Relaxed structures from a DFT study of the intrinsic stacking fault on (111) in a random zinc-blende Cd0.5Hg0.5Te alloy

They can include metastable forms and reference structures, such as a clean host or a free molecule. Learned potentials proposed many of the starting structures, and made any amorphous part.

The alloy (36 Cd, 36 Hg and 72 Te atoms), relaxed in r2SCAN:
144
Lattice="13.9266 -8.0405 0 0 16.0811 0 0 -2.6802 22.7631" pbc="T T T"
Cd 11.602 -6.699 0.473
Cd 4.647 -2.684 0.473
Cd 9.286 -2.681 0.472
Cd 13.923 -2.686 0.477
Hg 2.318 1.336 0.476
Hg 6.962 1.337 0.468
Hg 11.609 1.337 0.476
Hg 4.64 5.357 0.474
Hg 9.283 5.353 0.467
Cd 2.324 9.38 0.476
Cd 6.969 9.382 0.467
Hg 0.001 13.395 0.478
Te 11.61 -6.698 3.312
Te 4.644 -2.67 3.312
Te 9.286 -2.669 3.31
Te 2.326 1.341 3.324
Te 6.958 1.339 3.315
Te 11.611 1.34 3.322
Te 0.002 5.372 3.315
Te 4.635 5.359 3.321
Te 9.287 5.36 3.31
Te 2.316 9.381 3.316
Te 6.965 9.379 3.307
Te 0.006 13.401 3.324
Hg 9.287 -5.358 4.256
Cd 2.323 -1.338 4.261
Cd 6.965 -1.339 4.26
Cd 11.605 -1.342 4.264
Hg 0 2.686 4.27
Cd 4.645 2.682 4.262
Hg 9.283 2.681 4.263
Cd 2.324 6.707 4.268
Hg 6.965 6.698 4.259
Hg 11.604 6.701 4.265
Cd 0 10.725 4.265
Hg 4.647 10.721 4.261
Te 9.28 -5.366 7.104
Te 2.322 -1.336 7.101
Te 6.973 -1.346 7.099
Te 11.609 -1.332 7.103
Te 0.001 2.686 7.113
Te 4.642 2.685 7.103
Te 9.279 2.675 7.111
Te 2.32 6.697 7.106
Te 6.97 6.695 7.107
Te 11.603 6.697 7.109
Te 0.002 10.715 7.105
Te 4.648 10.721 7.105
Cd 9.286 8.039 8.05
Hg 13.925 -8.039 8.055
Cd 6.966 -4.019 8.051
Hg 11.599 -4.019 8.054
Hg 4.646 -0.003 8.051
Cd 9.286 -0.004 8.054
Cd 2.325 4.021 8.055
Cd 6.961 4.019 8.05
Hg 11.606 4.016 8.056
Cd 0.006 8.039 8.056
Hg 4.647 8.04 8.054
Hg 2.325 12.063 8.05
Te 13.923 -8.043 10.899
Te 6.963 -4.021 10.891
Te 11.597 -4.018 10.899
Te 4.651 -0.003 10.897
Te 9.285 -0.001 10.893
Te 13.925 0.007 10.893
Te 2.318 4.019 10.895
Te 6.962 4.011 10.889
Te 11.611 4.016 10.903
Te 4.645 8.044 10.899
Te 9.276 8.04 10.889
Te 2.322 12.073 10.898
Hg 11.599 -6.701 11.846
Cd 4.645 -2.682 11.844
Cd 9.279 -2.679 11.847
Hg 13.924 -2.677 11.846
Hg 2.322 1.339 11.845
Cd 6.967 1.338 11.849
Cd 11.604 1.337 11.846
Hg 4.64 5.358 11.845
Hg 9.282 5.357 11.844
Cd 13.925 5.36 11.848
Hg 2.323 9.388 11.848
Cd 6.966 9.383 11.848
Te 11.606 -6.703 14.699
Te 4.648 -2.676 14.692
Te 9.28 -2.676 14.693
Te 2.32 1.334 14.7
Te 6.964 1.342 14.694
Te 11.599 1.336 14.692
Te 0 5.358 14.698
Te 4.645 5.365 14.699
Te 9.277 5.362 14.696
Te 13.921 5.363 14.696
Te 2.322 9.382 14.701
Te 6.957 9.387 14.693
Cd 6.964 -4.018 15.648
Cd -0.001 -0.003 15.649
Cd 4.644 0.001 15.644
Cd 9.282 -0.001 15.649
Hg 2.322 4.018 15.649
Cd 6.958 4.02 15.647
Cd 4.642 8.043 15.646
Hg 11.607 -4.022 15.652
Hg 11.6 4.018 15.651
Hg -0.001 8.039 15.652
Hg 9.281 8.042 15.653
Hg 2.318 12.064 15.653
Te 13.923 -8.037 18.495
Te 6.969 -4.023 18.493
Te 11.602 -4.022 18.505
Te 4.643 0.002 18.492
Te 9.282 -0.001 18.495
Te 2.325 4.024 18.502
Te 6.968 4.016 18.493
Te 11.599 4.015 18.503
Te -0.001 8.042 18.503
Te 4.647 8.046 18.493
Te 9.284 8.041 18.508
Te 2.316 12.064 18.502
Cd 11.607 -6.701 19.447
Hg 4.639 -2.68 19.445
Cd 9.283 -2.676 19.443
Cd 6.961 1.338 19.442
Cd 11.603 1.336 19.442
Cd 9.281 5.36 19.443
Cd 6.963 9.384 19.446
Hg 2.321 1.343 19.451
Hg 0.003 5.36 19.452
Hg 4.645 5.365 19.451
Hg 13.921 5.363 19.454
Hg 2.322 9.383 19.45
Te 11.606 -6.701 22.288
Te 4.638 -2.688 22.289
Te 9.287 -2.685 22.283
Te 2.315 1.338 22.292
Te 6.959 1.337 22.282
Te 11.608 1.335 22.283
Te 0.01 5.353 22.298
Te 4.646 5.365 22.295
Te 9.286 5.365 22.284
Te 13.92 5.358 22.296
Te 2.329 9.376 22.295
Te 6.966 9.382 22.287

The alloy (36 Cd, 36 Hg and 72 Te atoms), relaxed in r2SCAN:
144
Lattice="13.9266 -8.0405 0 0 16.0811 0 2.3211 1.3401 22.7631" pbc="T T T"
Cd 9.287 -2.681 0.472
Cd 13.923 -2.685 0.476
Hg 2.319 1.337 0.476
Hg 6.962 1.337 0.468
Hg 11.609 1.338 0.476
Hg 4.64 5.358 0.474
Hg 9.284 5.353 0.467
Hg 13.929 5.354 0.478
Cd 2.325 9.381 0.475
Cd 6.969 9.382 0.467
Cd 11.603 9.383 0.472
Cd 4.648 13.398 0.473
Te 9.284 -2.672 3.31
Te 13.927 -2.671 3.315
Te 2.325 1.338 3.324
Te 6.956 1.336 3.316
Te 11.609 1.337 3.322
Te 4.633 5.356 3.321
Te 9.285 5.357 3.311
Te 13.932 5.358 3.324
Te 2.314 9.379 3.315
Te 6.963 9.376 3.307
Te 11.608 9.38 3.312
Te 4.642 13.408 3.313
Hg 13.925 -5.357 4.269
Cd 6.964 -1.342 4.261
Cd 11.603 -1.344 4.263
Cd 4.644 2.68 4.263
Hg 9.281 2.678 4.262
Cd 13.925 2.682 4.265
Cd 2.322 6.705 4.267
Hg 6.963 6.695 4.259
Hg 11.603 6.699 4.264
Hg 4.645 10.718 4.262
Hg 9.285 10.72 4.256
Cd 2.322 14.741 4.262
Te 13.929 -5.352 7.112
Te 6.974 -1.343 7.1
Te 11.61 -1.329 7.102
Te 4.644 2.688 7.104
Te 9.28 2.678 7.111
Te 13.93 2.678 7.104
Te 2.321 6.702 7.106
Te 6.971 6.698 7.107
Te 11.605 6.7 7.109
Te 4.65 10.724 7.106
Te 9.281 10.718 7.103
Te 2.324 14.748 7.102
Cd 9.288 8.041 8.048
Hg 11.6 -4.016 8.052
Hg 4.648 0 8.054
Cd 9.288 -0.001 8.054
Cd 13.933 0.002 8.055
Cd 2.326 4.024 8.052
Cd 6.963 4.022 8.052
Hg 11.607 4.019 8.055
Hg 4.647 8.043 8.057
Hg 13.926 8.045 8.056
Hg 2.326 12.066 8.05
Cd 6.968 12.064 8.052
Te 11.595 -4.019 10.898
Te 4.649 -0.002 10.9
Te 9.285 -0.002 10.893
Te 13.922 0.007 10.892
Te 2.316 4.019 10.891
Te 6.962 4.012 10.891
Te 11.61 4.015 10.902
Te 4.644 8.042 10.902
Te 9.274 8.038 10.888
Te 13.922 8.038 10.9
Te 2.321 12.071 10.897
Te 6.961 12.059 10.892
Cd 9.278 -2.679 11.846
Hg 13.921 -2.677 11.843
Hg 2.319 1.338 11.845
Cd 6.966 1.338 11.848
Cd 11.603 1.336 11.849
Hg 4.638 5.357 11.845
Hg 9.283 5.355 11.847
Cd 13.926 5.361 11.846
Hg 2.321 9.385 11.848
Cd 6.963 9.382 11.85
Hg 11.598 9.379 11.844
Cd 4.643 13.4 11.845
Te 9.278 -2.676 14.693
Te 13.926 -2.685 14.696
Te 2.315 1.341 14.699
Te 6.969 1.343 14.693
Te 11.6 1.343 14.694
Te 4.641 5.354 14.699
Te 9.285 5.362 14.703
Te 13.92 5.355 14.693
Te 2.319 9.377 14.7
Te 6.968 9.386 14.694
Te 11.599 9.379 14.698
Te 4.644 13.401 14.693
Cd 9.284 -0.001 15.648
Cd 2.32 4.019 15.646
Cd 6.963 4.021 15.643
Hg 4.644 8.04 15.65
Cd 9.278 8.041 15.649
Cd 6.961 12.063 15.646
Hg 11.603 -4.022 15.653
Hg 4.639 0.004 15.651
Hg 13.925 -0.005 15.652
Cd 11.605 4.017 15.65
Hg 13.922 8.036 15.653
Hg 2.321 12.059 15.652
Te 11.606 -4.019 18.507
Te 4.638 0.003 18.5
Te 9.291 -0.002 18.493
Te 13.924 -0.001 18.505
Te 2.318 4.024 18.493
Te 6.965 4.023 18.492
Te 11.605 4.02 18.497
Te 4.647 8.045 18.501
Te 9.29 8.037 18.495
Te 13.922 8.036 18.505
Te 2.322 12.064 18.502
Te 6.969 12.067 18.492
Cd 9.285 -2.677 19.446
Cd 13.93 -2.68 19.447
Hg 6.961 1.341 19.445
Cd 11.605 1.344 19.443
Hg 4.643 5.364 19.45
Cd 9.282 5.359 19.443
Cd 13.926 5.357 19.443
Cd 11.603 9.382 19.444
Hg 4.645 13.404 19.449
Hg 2.318 1.344 19.455
Hg 2.325 9.382 19.451
Hg 6.967 9.387 19.451
Te 9.288 -2.678 22.287
Te 13.928 -2.68 22.288
Te 2.316 1.338 22.296
Te 6.96 1.334 22.289
Te 11.609 1.335 22.283
Te 4.637 5.359 22.292
Te 9.281 5.358 22.283
Te 13.93 5.357 22.284
Te 2.332 9.375 22.297
Te 6.967 9.386 22.295
Te 11.608 9.386 22.285
Te 4.651 13.397 22.295

The alloy (36 Cd, 36 Hg and 72 Te atoms), relaxed in r2SCAN:
144
Lattice="13.9266 -8.0405 0 0 16.0811 0 -2.3211 1.3401 22.7627" pbc="T T T"
Cd 11.601 -6.698 0.472
Cd 4.647 -2.684 0.474
Cd 9.286 -2.681 0.471
Hg 2.318 1.336 0.477
Hg 6.963 1.337 0.468
Hg 11.609 1.337 0.476
Cd -0.005 5.355 0.475
Hg 4.639 5.357 0.474
Hg 9.283 5.354 0.468
Cd 2.323 9.38 0.475
Cd 6.968 9.382 0.466
Hg 0.001 13.395 0.479
Te 11.611 -6.701 3.312
Te 4.646 -2.673 3.313
Te 9.288 -2.672 3.31
Te 2.328 1.338 3.324
Te 6.96 1.336 3.316
Te 11.612 1.337 3.322
Te 0.003 5.369 3.315
Te 4.637 5.357 3.321
Te 9.289 5.357 3.311
Te 2.317 9.378 3.315
Te 6.966 9.376 3.307
Te 0.008 13.398 3.325
Hg 9.288 -5.361 4.256
Cd 2.325 -1.341 4.261
Cd 6.967 -1.342 4.261
Cd 11.606 -1.344 4.264
Hg 0.001 2.683 4.269
Cd 4.647 2.68 4.262
Hg 9.284 2.679 4.264
Cd 2.325 6.704 4.266
Hg 6.967 6.695 4.259
Hg 11.606 6.699 4.266
Cd 0.001 10.722 4.265
Hg 4.648 10.718 4.26
Te 2.32 -1.333 7.101
Te 6.972 -1.343 7.1
Te 11.607 -1.328 7.103
Te -0.001 2.689 7.112
Te 4.64 2.688 7.103
Te 9.277 2.679 7.113
Te 2.317 6.701 7.105
Te 6.968 6.699 7.107
Te 11.602 6.701 7.111
Te -0.001 10.718 7.105
Te 4.646 10.724 7.104
Te 9.278 10.719 7.104
Hg 4.645 0 8.05
Hg 2.323 12.066 8.048
Cd 6.964 -4.016 8.051
Hg 11.598 -4.015 8.052
Hg -0.003 0.005 8.058
Cd 9.285 0 8.055
Cd 2.323 4.024 8.052
Cd 6.959 4.023 8.05
Hg 11.604 4.019 8.058
Cd 0.004 8.042 8.057
Hg 4.644 8.043 8.054
Cd 9.285 8.043 8.051
Te 11.598 -4.018 10.898
Te 4.65 -0.003 10.895
Te 9.286 -0.001 10.895
Te 2.318 4.02 10.891
Te 6.961 4.012 10.889
Te 11.612 4.016 10.905
Te -0.001 8.048 10.895
Te 4.645 8.043 10.899
Te 9.277 8.039 10.891
Te 2.321 12.072 10.896
Te 6.962 12.059 10.892
Te -0.002 16.08 10.902
Cd 4.646 -2.682 11.843
Cd 9.276 -2.678 11.844
Hg 2.323 1.34 11.844
Cd 6.967 1.339 11.847
Cd 11.604 1.336 11.849
Hg -0.003 5.364 11.846
Hg 4.639 5.358 11.845
Hg 9.283 5.356 11.845
Hg 2.324 9.387 11.848
Cd 6.966 9.383 11.847
Hg 11.599 9.379 11.849
Cd -0.001 13.403 11.849
Te 11.602 -6.699 14.702
Te 4.636 -2.677 14.69
Te 9.285 -2.685 14.691
Te 2.326 1.342 14.699
Te 6.958 1.343 14.692
Te 11.606 1.338 14.695
Te -0.001 5.353 14.699
Te 4.643 5.361 14.701
Te 9.28 5.357 14.697
Te 2.325 9.384 14.702
Te 6.956 9.379 14.691
Te 0.002 13.4 14.696
Cd 11.604 -4.02 15.648
Cd 4.644 -0.002 15.648
Hg 9.283 -0.002 15.65
Cd 2.322 4.02 15.644
Cd 6.962 4.018 15.647
Cd 4.64 8.04 15.649
Cd 2.319 12.062 15.647
Hg 6.96 -4.019 15.65
Hg -0.001 0.002 15.654
Hg 11.605 4.02 15.652
Hg 0.001 8.037 15.651
Hg 9.281 8.039 15.652
Te 6.963 -4.02 18.504
Te 11.602 -4.018 18.494
Te -0.006 0.003 18.504
Te 4.647 -0.002 18.493
Te 9.28 -0.002 18.502
Te 2.322 4.023 18.493
Te 6.962 4.02 18.495
Te 11.605 4.023 18.503
Te 0.003 8.044 18.502
Te 4.646 8.036 18.495
Te 9.278 8.036 18.504
Te 2.326 12.067 18.493
Cd 4.643 -2.678 19.445
Cd 9.285 -2.681 19.445
Hg 2.318 1.341 19.447
Cd 6.962 1.344 19.442
Hg 11.606 1.34 19.449
Cd 4.64 5.358 19.443
Cd 9.282 5.356 19.443
Cd 6.959 9.382 19.443
Hg 11.6 -6.697 19.456
Hg -0.001 5.363 19.45
Hg 2.324 9.386 19.451
Hg 0.001 13.403 19.451
Te 4.645 -2.678 22.286
Te 9.284 -2.68 22.286
Te 2.317 1.334 22.29
Te 6.966 1.335 22.281
Te 11.615 1.334 22.295
Te -0.006 5.359 22.292
Te 4.638 5.358 22.282
Te 9.287 5.356 22.284
Te 2.324 9.386 22.295
Te 6.964 9.386 22.284
Te 11.598 9.379 22.297
Te 0.008 13.396 22.296

The alloy (36 Cd, 36 Hg and 72 Te atoms), relaxed in r2SCAN:
144
Lattice="13.9266 -8.0405 0 0 16.0811 0 2.3211 1.3401 22.7627" pbc="T T T"
Cd 9.286 -2.68 0.47
Cd 13.923 -2.684 0.475
Hg 2.32 1.338 0.478
Hg 6.961 1.337 0.474
Hg 11.609 1.339 0.48
Hg 4.639 5.358 0.479
Hg 9.284 5.352 0.475
Hg 13.929 5.355 0.482
Cd 2.324 9.382 0.473
Cd 6.967 9.38 0.465
Cd 11.603 9.382 0.471
Cd 4.647 13.398 0.471
Te 9.286 -2.672 3.31
Te 13.929 -2.669 3.314
Te 2.327 1.34 3.324
Te 6.958 1.337 3.32
Te 11.611 1.339 3.324
Te 4.636 5.359 3.325
Te 9.287 5.359 3.317
Te 13.934 5.36 3.326
Te 2.316 9.38 3.313
Te 6.965 9.377 3.307
Te 11.61 9.382 3.311
Te 4.645 13.409 3.311
Hg 13.927 -5.356 4.268
Cd 6.966 -1.343 4.262
Cd 11.605 -1.344 4.263
Cd 4.645 2.681 4.265
Hg 9.283 2.679 4.266
Cd 13.927 2.683 4.265
Cd 2.323 6.707 4.267
Hg 6.965 6.698 4.262
Hg 11.606 6.701 4.267
Hg 4.646 10.719 4.26
Hg 9.286 10.721 4.255
Cd 2.325 14.742 4.261
Te 13.927 -5.353 7.111
Te 6.972 -1.345 7.101
Te 11.607 -1.33 7.102
Te 4.641 2.686 7.106
Te 9.277 2.677 7.115
Te 13.927 2.677 7.105
Te 2.318 6.7 7.105
Te 6.968 6.697 7.11
Te 11.602 6.7 7.111
Te 4.646 10.722 7.104
Te 9.278 10.716 7.103
Te 2.321 14.746 7.102
Hg 2.323 12.065 8.049
Hg 11.598 -4.018 8.051
Hg 4.645 -0.002 8.054
Cd 9.285 -0.003 8.055
Cd 13.93 0.001 8.055
Cd 2.323 4.023 8.053
Cd 6.96 4.021 8.054
Hg 11.605 4.018 8.058
Hg 4.644 8.042 8.057
Cd 9.285 8.041 8.052
Hg 13.925 8.045 8.056
Cd 6.965 12.062 8.052
Te 11.6 -4.017 10.897
Te 4.651 -0.001 10.9
Te 9.287 0 10.895
Te 13.927 0.009 10.892
Te 2.32 4.023 10.892
Te 6.965 4.013 10.893
Te 11.613 4.018 10.905
Te 4.647 8.044 10.902
Te 9.28 8.04 10.892
Te 13.927 8.041 10.9
Te 2.323 12.072 10.897
Te 6.963 12.059 10.893
Cd 9.281 -2.679 11.838
Hg 13.925 -2.673 11.84
Hg 2.324 1.343 11.842
Cd 6.969 1.34 11.847
Cd 11.606 1.337 11.843
Hg 4.642 5.359 11.844
Hg 9.285 5.358 11.847
Cd 13.928 5.364 11.841
Hg 2.325 9.387 11.847
Cd 6.969 9.383 11.846
Hg 11.602 9.381 11.844
Cd 4.645 13.401 11.841
Te 9.275 -2.677 14.677
Te 13.923 -2.685 14.685
Te 2.319 1.347 14.691
Te 6.963 1.339 14.687
Te 11.598 1.344 14.682
Te 4.648 5.356 14.691
Te 9.277 5.357 14.694
Te 13.925 5.364 14.682
Te 2.322 9.381 14.692
Te 6.955 9.376 14.684
Te 11.607 9.383 14.689
Te 4.645 13.397 14.682
Cd 13.925 -5.361 15.638
Cd 6.957 -1.339 15.636
Hg 11.602 -1.34 15.633
Cd 4.644 2.676 15.636
Cd 9.282 2.677 15.64
Hg 13.925 2.682 15.636
Hg 2.319 6.698 15.634
Cd 6.961 6.704 15.64
Hg 11.603 6.7 15.64
Cd 4.642 10.723 15.636
Hg 9.281 10.721 15.633
Hg 2.321 14.744 15.64
Te 13.92 -5.357 18.483
Te 6.966 -1.346 18.48
Te 11.606 -1.339 18.49
Te 4.639 2.677 18.484
Te 9.289 2.684 18.485
Te 13.922 2.681 18.49
Te 2.316 6.695 18.489
Te 6.965 6.699 18.486
Te 11.605 6.701 18.497
Te 4.64 10.715 18.482
Te 9.29 10.725 18.488
Te 2.319 14.737 18.491
Cd 9.285 -2.677 19.437
Cd 13.923 -2.682 19.44
Hg 2.319 1.336 19.446
Hg 6.961 1.339 19.437
Cd 11.604 1.34 19.436
Hg 4.641 5.358 19.442
Cd 9.281 5.361 19.438
Cd 13.926 5.358 19.435
Hg 2.318 9.375 19.443
Hg 6.966 9.383 19.442
Cd 11.606 9.38 19.438
Hg 4.642 13.395 19.44
Te 9.287 -2.68 22.284
Te 13.927 -2.68 22.287
Te 2.317 1.338 22.295
Te 6.96 1.335 22.288
Te 11.608 1.337 22.284
Te 4.638 5.36 22.292
Te 9.281 5.358 22.286
Te 13.93 5.357 22.285
Te 2.329 9.376 22.295
Te 6.965 9.384 22.294
Te 11.607 9.382 22.285
Te 4.649 13.398 22.291

The alloy (36 Cd, 36 Hg and 72 Te atoms), relaxed in r2SCAN:
144
Lattice="13.9266 -8.0405 0 0 16.0811 0 -2.3211 1.3401 22.7631" pbc="T T T"
Cd 11.602 -6.698 0.47
Cd 4.645 -2.683 0.473
Cd 9.286 -2.679 0.469
Hg 2.317 1.338 0.48
Hg 6.961 1.338 0.474
Hg 11.608 1.339 0.478
Cd -0.006 5.358 0.474
Hg 4.638 5.358 0.481
Hg 9.283 5.353 0.474
Cd 2.32 9.381 0.474
Cd 6.967 9.381 0.465
Hg 0 13.397 0.482
Te 11.609 -6.699 3.31
Te 4.643 -2.672 3.312
Te 9.285 -2.671 3.309
Te 2.326 1.34 3.326
Te 6.957 1.338 3.319
Te 11.61 1.339 3.322
Te 0 5.371 3.313
Te 4.634 5.359 3.325
Te 9.286 5.359 3.315
Te 2.314 9.38 3.314
Te 6.964 9.378 3.306
Te 0.006 13.4 3.326
Hg 9.286 -5.36 4.255
Cd 2.323 -1.339 4.262
Cd 6.965 -1.342 4.261
Cd 11.604 -1.343 4.263
Hg -0.001 2.686 4.269
Cd 4.644 2.681 4.265
Hg 9.283 2.68 4.265
Cd 2.321 6.707 4.267
Hg 6.965 6.698 4.262
Hg 11.605 6.702 4.267
Cd -0.001 10.724 4.266
Hg 4.646 10.719 4.26
Te 2.324 -1.335 7.102
Te 6.975 -1.345 7.1
Te 11.61 -1.33 7.102
Te 0.003 2.688 7.111
Te 4.644 2.686 7.106
Te 9.281 2.677 7.113
Te 2.32 6.699 7.105
Te 6.972 6.697 7.109
Te 11.606 6.7 7.111
Te 0.003 10.717 7.105
Te 4.649 10.722 7.103
Te 9.282 10.716 7.103
Cd 6.968 -4.02 8.05
Hg 2.326 12.064 8.049
Hg 11.601 -4.017 8.053
Hg 0.001 0.005 8.057
Hg 4.648 -0.002 8.053
Cd 9.288 -0.002 8.054
Cd 2.326 4.023 8.054
Cd 6.963 4.021 8.052
Hg 11.608 4.019 8.058
Cd 0.007 8.041 8.056
Hg 4.647 8.041 8.055
Cd 9.289 8.041 8.052
Te 11.597 -4.016 10.899
Te -0.003 0.002 10.902
Te 4.648 -0.002 10.899
Te 9.284 0 10.894
Te 2.316 4.023 10.893
Te 6.962 4.012 10.891
Te 11.61 4.019 10.905
Te -0.003 8.05 10.894
Te 4.643 8.042 10.9
Te 9.277 8.04 10.892
Te 2.32 12.072 10.897
Te 6.96 12.058 10.89
Cd 4.643 -2.681 11.839
Cd 9.276 -2.679 11.837
Hg 2.322 1.343 11.843
Cd 6.966 1.338 11.845
Cd 11.603 1.338 11.844
Hg -0.004 5.367 11.845
Hg 4.639 5.358 11.843
Hg 9.282 5.357 11.846
Hg 2.323 9.386 11.846
Cd 6.965 9.381 11.844
Hg 11.598 9.382 11.847
Cd -0.001 13.405 11.841
Te 11.606 -6.699 14.692
Te 4.649 -2.685 14.679
Te 9.274 -2.678 14.676
Te 2.322 1.347 14.692
Te 6.964 1.338 14.685
Te 11.599 1.343 14.682
Te 0 5.356 14.689
Te 4.65 5.354 14.689
Te 9.278 5.356 14.693
Te 2.326 9.38 14.691
Te 6.953 9.374 14.681
Te 0.001 13.404 14.682
Hg 2.323 -1.338 15.636
Cd 6.959 -1.339 15.639
Hg 11.603 -1.341 15.631
Cd -0.002 2.678 15.639
Cd 4.645 2.676 15.638
Cd 9.283 2.676 15.639
Hg 2.322 6.697 15.639
Cd 6.963 6.702 15.642
Hg 11.605 6.699 15.64
Hg 0 10.721 15.633
Cd 4.642 10.723 15.638
Hg 9.28 10.72 15.632
Te 9.278 -5.356 18.487
Te 6.963 -1.337 18.484
Te 11.603 -1.344 18.484
Te -0.002 2.676 18.486
Te 4.647 2.683 18.485
Te 9.281 2.683 18.485
Te 2.323 6.698 18.494
Te 6.963 6.702 18.488
Te 11.604 6.698 18.493
Te 0.001 10.717 18.485
Te 4.647 10.725 18.483
Te 2.326 14.734 18.488
Cd 4.648 -2.681 19.44
Cd 9.282 -2.677 19.435
Hg 2.32 1.336 19.441
Cd 6.964 1.341 19.437
Hg 11.608 1.337 19.439
Hg -0.001 5.357 19.443
Cd 4.643 5.359 19.438
Cd 9.283 5.36 19.436
Hg 2.321 9.379 19.445
Cd 6.961 9.379 19.437
Hg 11.602 9.381 19.445
Hg 0 13.397 19.441
Te 4.644 -2.678 22.286
Te 9.284 -2.68 22.283
Te 2.316 1.336 22.291
Te 6.964 1.338 22.283
Te 11.612 1.336 22.292
Te -0.006 5.36 22.293
Te 4.637 5.359 22.286
Te 9.286 5.358 22.284
Te 2.322 9.385 22.296
Te 6.964 9.383 22.284
Te 11.6 9.379 22.296
Te 0.005 13.399 22.294

The alloy (36 Cd, 36 Hg and 72 Te atoms), relaxed in r2SCAN:
144
Lattice="13.9266 -8.0405 0 0 16.0811 0 0 -2.6802 22.7629" pbc="T T T"
Cd 11.603 -6.701 0.471
Cd 4.646 -2.684 0.472
Cd 9.286 -2.68 0.47
Cd 13.922 -2.685 0.474
Hg 2.319 1.337 0.48
Hg 6.962 1.337 0.473
Hg 11.609 1.337 0.479
Hg 4.639 5.357 0.479
Hg 9.284 5.351 0.473
Cd 2.323 9.38 0.474
Cd 6.968 9.379 0.465
Hg 0.001 13.395 0.483
Te 11.61 -6.7 3.311
Te 4.644 -2.673 3.312
Te 9.286 -2.672 3.309
Te 2.326 1.339 3.326
Te 6.958 1.336 3.319
Te 11.611 1.337 3.324
Te 0.001 5.37 3.313
Te 4.635 5.357 3.324
Te 9.287 5.358 3.315
Te 2.316 9.379 3.313
Te 6.965 9.377 3.306
Te 0.007 13.399 3.327
Hg 9.286 -5.361 4.255
Cd 2.324 -1.34 4.262
Cd 6.966 -1.343 4.261
Cd 11.604 -1.345 4.263
Hg -0.001 2.685 4.269
Cd 4.645 2.68 4.265
Hg 9.283 2.679 4.265
Cd 2.322 6.705 4.267
Hg 6.965 6.697 4.261
Hg 11.605 6.701 4.267
Cd 0.001 10.723 4.265
Hg 4.647 10.718 4.26
Te 9.28 -5.362 7.103
Te 2.323 -1.331 7.102
Te 6.973 -1.342 7.101
Te 11.608 -1.327 7.103
Te 0.001 2.69 7.112
Te 4.642 2.689 7.106
Te 9.28 2.679 7.114
Te 2.319 6.702 7.105
Te 6.97 6.7 7.109
Te 11.604 6.702 7.111
Te 0.002 10.72 7.105
Te 4.648 10.725 7.104
Hg 2.325 12.067 8.05
Cd 6.966 -4.016 8.051
Hg 11.599 -4.014 8.052
Hg -0.001 0.007 8.057
Hg 4.647 0.001 8.054
Cd 9.287 0 8.055
Cd 2.324 4.026 8.053
Cd 6.962 4.023 8.052
Hg 11.607 4.021 8.057
Cd 0.005 8.044 8.056
Hg 4.646 8.044 8.056
Cd 9.287 8.043 8.051
Te 13.925 -8.042 10.902
Te 6.962 -4.024 10.892
Te 11.598 -4.019 10.897
Te 4.649 -0.004 10.9
Te 9.285 -0.003 10.895
Te 13.925 0.007 10.893
Te 2.317 4.021 10.893
Te 6.963 4.009 10.891
Te 11.612 4.015 10.905
Te 4.645 8.04 10.901
Te 9.278 8.036 10.891
Te 2.321 12.07 10.898
Hg 11.599 -6.702 11.843
Cd 4.644 -2.683 11.842
Cd 9.278 -2.682 11.84
Hg 13.923 -2.675 11.843
Hg 2.323 1.341 11.843
Cd 6.967 1.336 11.846
Cd 11.604 1.335 11.844
Hg 4.641 5.356 11.843
Hg 9.283 5.354 11.845
Hg 2.324 9.385 11.847
Cd 6.967 9.38 11.843
Cd 0 13.402 11.842
Te 11.606 -6.696 14.688
Te 4.647 -2.683 14.683
Te 9.274 -2.677 14.679
Te 13.924 -2.682 14.688
Te 2.321 1.348 14.691
Te 6.963 1.339 14.686
Te 11.597 1.345 14.682
Te 4.649 5.356 14.689
Te 9.277 5.356 14.691
Te 2.323 9.383 14.691
Te 6.954 9.377 14.681
Te -0.001 13.405 14.683
Hg 9.28 -5.36 15.635
Hg 2.32 -1.337 15.64
Cd 6.957 -1.338 15.64
Hg 11.602 -1.34 15.634
Cd -0.001 2.681 15.636
Cd 4.644 2.678 15.637
Cd 9.282 2.679 15.642
Hg 13.925 2.683 15.638
Hg 2.321 6.698 15.634
Cd 6.962 6.704 15.637
Hg 11.603 6.701 15.635
Cd 4.641 10.724 15.637
Te 9.284 -5.358 18.492
Te 13.923 -5.365 18.482
Te 2.319 -1.344 18.49
Te 6.967 -1.336 18.485
Te 11.602 -1.338 18.488
Te 4.645 2.679 18.485
Te 9.284 2.682 18.488
Te 13.925 2.678 18.49
Te 2.32 6.696 18.488
Te 6.97 6.707 18.483
Te 11.6 6.705 18.49
Te 4.645 10.714 18.482
Cd 11.605 -6.698 19.439
Hg 4.641 -2.685 19.439
Cd 9.283 -2.678 19.434
Hg 13.925 -2.683 19.442
Hg 2.323 1.337 19.442
Cd 6.962 1.342 19.437
Cd 11.604 1.34 19.434
Hg 4.644 5.362 19.443
Cd 9.283 5.359 19.438
Hg 13.923 5.359 19.445
Hg 2.318 9.377 19.442
Cd 6.964 9.383 19.44
Te 11.605 -6.702 22.286
Te 4.639 -2.686 22.29
Te 9.287 -2.684 22.282
Te 2.316 1.338 22.292
Te 6.959 1.337 22.285
Te 11.609 1.336 22.284
Te 0.008 5.354 22.294
Te 4.644 5.363 22.294
Te 9.286 5.361 22.284
Te 13.922 5.357 22.296
Te 2.328 9.377 22.294
Te 6.966 9.381 22.286
